Relaxed structures from a DFT study of the W-terminated WC-type WC(0001) / fcc Cu(111) junction

They can include metastable forms and reference structures, such as a clean host or a free molecule. Learned potentials proposed many of the starting structures, and made any amorphous part.

The stack (C9Cu20W12), relaxed in r2SCAN under constraints:
41
Lattice="5.0508 0 0 -2.5254 4.3741 0 0 0 33" pbc="T T F"
W 1.684 0 6.5
W -0.842 1.458 6.5
W 1.684 2.916 6.5
C 0 0 7.917
C 2.525 1.458 7.917
C 0 2.916 7.917
W 1.684 0 9.335
W -0.842 1.458 9.335
W 1.684 2.916 9.335
C 0.003 0 10.756
C 2.524 1.461 10.756
C -0.001 2.914 10.756
W 1.683 0.001 12.173
W -0.841 1.459 12.173
W 1.685 2.916 12.173
C 0.017 0.001 13.606
C 2.517 1.474 13.607
C -0.008 2.902 13.606
W 1.734 0.001 14.977
W 4.185 1.417 14.976
W 1.657 2.963 14.978
Cu 3.368 0.028 17.235
Cu -0.336 2.377 17.248
Cu 0.662 0.037 17.257
Cu 2.202 2.063 17.262
Cu 2.09 0.723 19.335
Cu -0.444 0.798 19.331
Cu -1.68 2.951 19.324
Cu 0.886 2.952 19.329
Cu 0.839 1.491 21.394
Cu 3.358 1.489 21.397
Cu -0.418 3.669 21.398
Cu 2.108 3.683 21.396
Cu 0.835 0.028 23.457
Cu 3.36 0.028 23.457
Cu -0.428 2.215 23.457
Cu 2.098 2.215 23.457
Cu -0.428 0.757 25.523
Cu 2.098 0.757 25.523
Cu -1.691 2.944 25.523
Cu 0.835 2.944 25.523

The stack (C9Cu20W12), relaxed in r2SCAN under constraints:
41
Lattice="5.0508 0 0 -2.5254 4.3741 0 0 0 33" pbc="T T F"
W 1.684 0 6.5
W -0.842 1.458 6.5
W 1.684 2.916 6.5
C 0 0 7.917
C 2.525 1.458 7.917
C 0 2.916 7.917
W 1.684 0 9.335
W -0.842 1.458 9.335
W 1.684 2.916 9.335
C 0 0 10.756
C 2.526 1.458 10.756
C 0 2.916 10.756
W -0.839 1.458 12.173
W 1.682 2.919 12.173
W -0.843 4.372 12.173
C 0 0.001 13.617
C 2.525 1.458 13.587
C 0 2.917 13.616
W 1.701 0.033 14.976
W 4.171 1.462 14.977
W 1.703 2.886 14.976
Cu 2.519 1.445 17.164
Cu 0.144 1.433 17.293
Cu -1.335 3.495 17.287
Cu 1.173 3.754 17.292
Cu 1.285 0.68 19.336
Cu 3.789 0.747 19.336
Cu 2.48 2.886 19.332
Cu -0.008 2.893 19.358
Cu 1.256 2.163 21.409
Cu 3.779 2.174 21.41
Cu 0.003 4.359 21.41
Cu 2.523 4.355 21.397
Cu 0.001 1.444 23.467
Cu 2.527 1.444 23.467
Cu -1.261 3.631 23.467
Cu 1.264 3.631 23.467
Cu 1.264 0.715 25.533
Cu 3.789 0.715 25.533
Cu 0.001 2.902 25.533
Cu 2.527 2.902 25.533

The stack (C9Cu20W12), relaxed in r2SCAN under constraints:
41
Lattice="5.0508 0 0 -2.5254 4.3741 0 0 0 33" pbc="T T F"
W 1.684 0 6.5
W -0.842 1.458 6.5
W 1.684 2.916 6.5
C 0 0 7.917
C 2.525 1.458 7.917
C 0 2.916 7.917
W 1.684 0 9.335
W -0.842 1.458 9.335
W 1.684 2.916 9.335
C 0.003 0 10.756
C 2.524 1.46 10.756
C -0.001 2.913 10.756
W 1.683 0 12.173
W -0.841 1.459 12.173
W 1.684 2.915 12.173
C 0.017 0 13.606
C 2.517 1.473 13.607
C -0.008 2.901 13.606
W 1.732 0 14.976
W 4.184 1.415 14.976
W 1.658 2.962 14.977
Cu 3.355 0.008 17.232
Cu 0.648 0.012 17.251
Cu 2.182 2.039 17.257
Cu -0.351 2.358 17.255
Cu 2.076 0.699 19.335
Cu 4.591 0.771 19.333
Cu 0.868 2.93 19.334
Cu 3.353 2.927 19.326
Cu 0.828 0.011 21.401
Cu 3.359 0.013 21.41
Cu -0.424 2.205 21.4
Cu 2.1 2.195 21.4
Cu 0.842 1.474 23.462
Cu 3.367 1.474 23.462
Cu -0.421 3.662 23.462
Cu 2.104 3.662 23.462
Cu -0.421 0.745 25.528
Cu 2.104 0.745 25.528
Cu -1.684 2.933 25.528
Cu 0.842 2.933 25.528

One of the parted halves (C9W12), relaxed in r2SCAN with the first 9 atoms held:
21
Lattice="5.0508 0 0 -2.5254 4.3741 0 0 0 33" pbc="T T F"
W 1.684 0 6.5
W -0.842 1.458 6.5
W 1.684 2.916 6.5
C 0 0 7.917
C 2.525 1.458 7.917
C 0 2.916 7.917
W 1.684 0 9.335
W -0.842 1.458 9.335
W 1.684 2.916 9.335
C 0.001 0 10.756
C 2.526 1.458 10.756
C 0.001 2.916 10.756
W 1.685 0.001 12.174
W -0.84 1.459 12.175
W 1.686 2.917 12.175
C 0.002 0.002 13.61
C 2.527 1.46 13.61
C 0.002 2.918 13.611
W 1.685 0.001 14.964
W -0.84 1.459 14.965
W 1.685 2.917 14.965

One of the parted halves (Cu20), relaxed in r2SCAN with the first 8 atoms held:
20
Lattice="5.0508 0 0 -2.5254 4.3741 0 0 0 33" pbc="T T F"
Cu 0.835 0.028 23.457
Cu 3.36 0.028 23.457
Cu -0.428 2.215 23.457
Cu 2.098 2.215 23.457
Cu -0.428 0.757 25.523
Cu 2.098 0.757 25.523
Cu -1.691 2.944 25.523
Cu 0.835 2.944 25.523
Cu 0.84 0.032 17.287
Cu 3.366 0.032 17.286
Cu -0.422 2.219 17.286
Cu 2.103 2.219 17.286
Cu -0.419 0.764 19.334
Cu 2.106 0.763 19.334
Cu -1.681 2.951 19.334
Cu 0.845 2.95 19.334
Cu 0.839 1.489 21.396
Cu 3.364 1.489 21.396
Cu -0.424 3.676 21.396
Cu 2.102 3.676 21.396
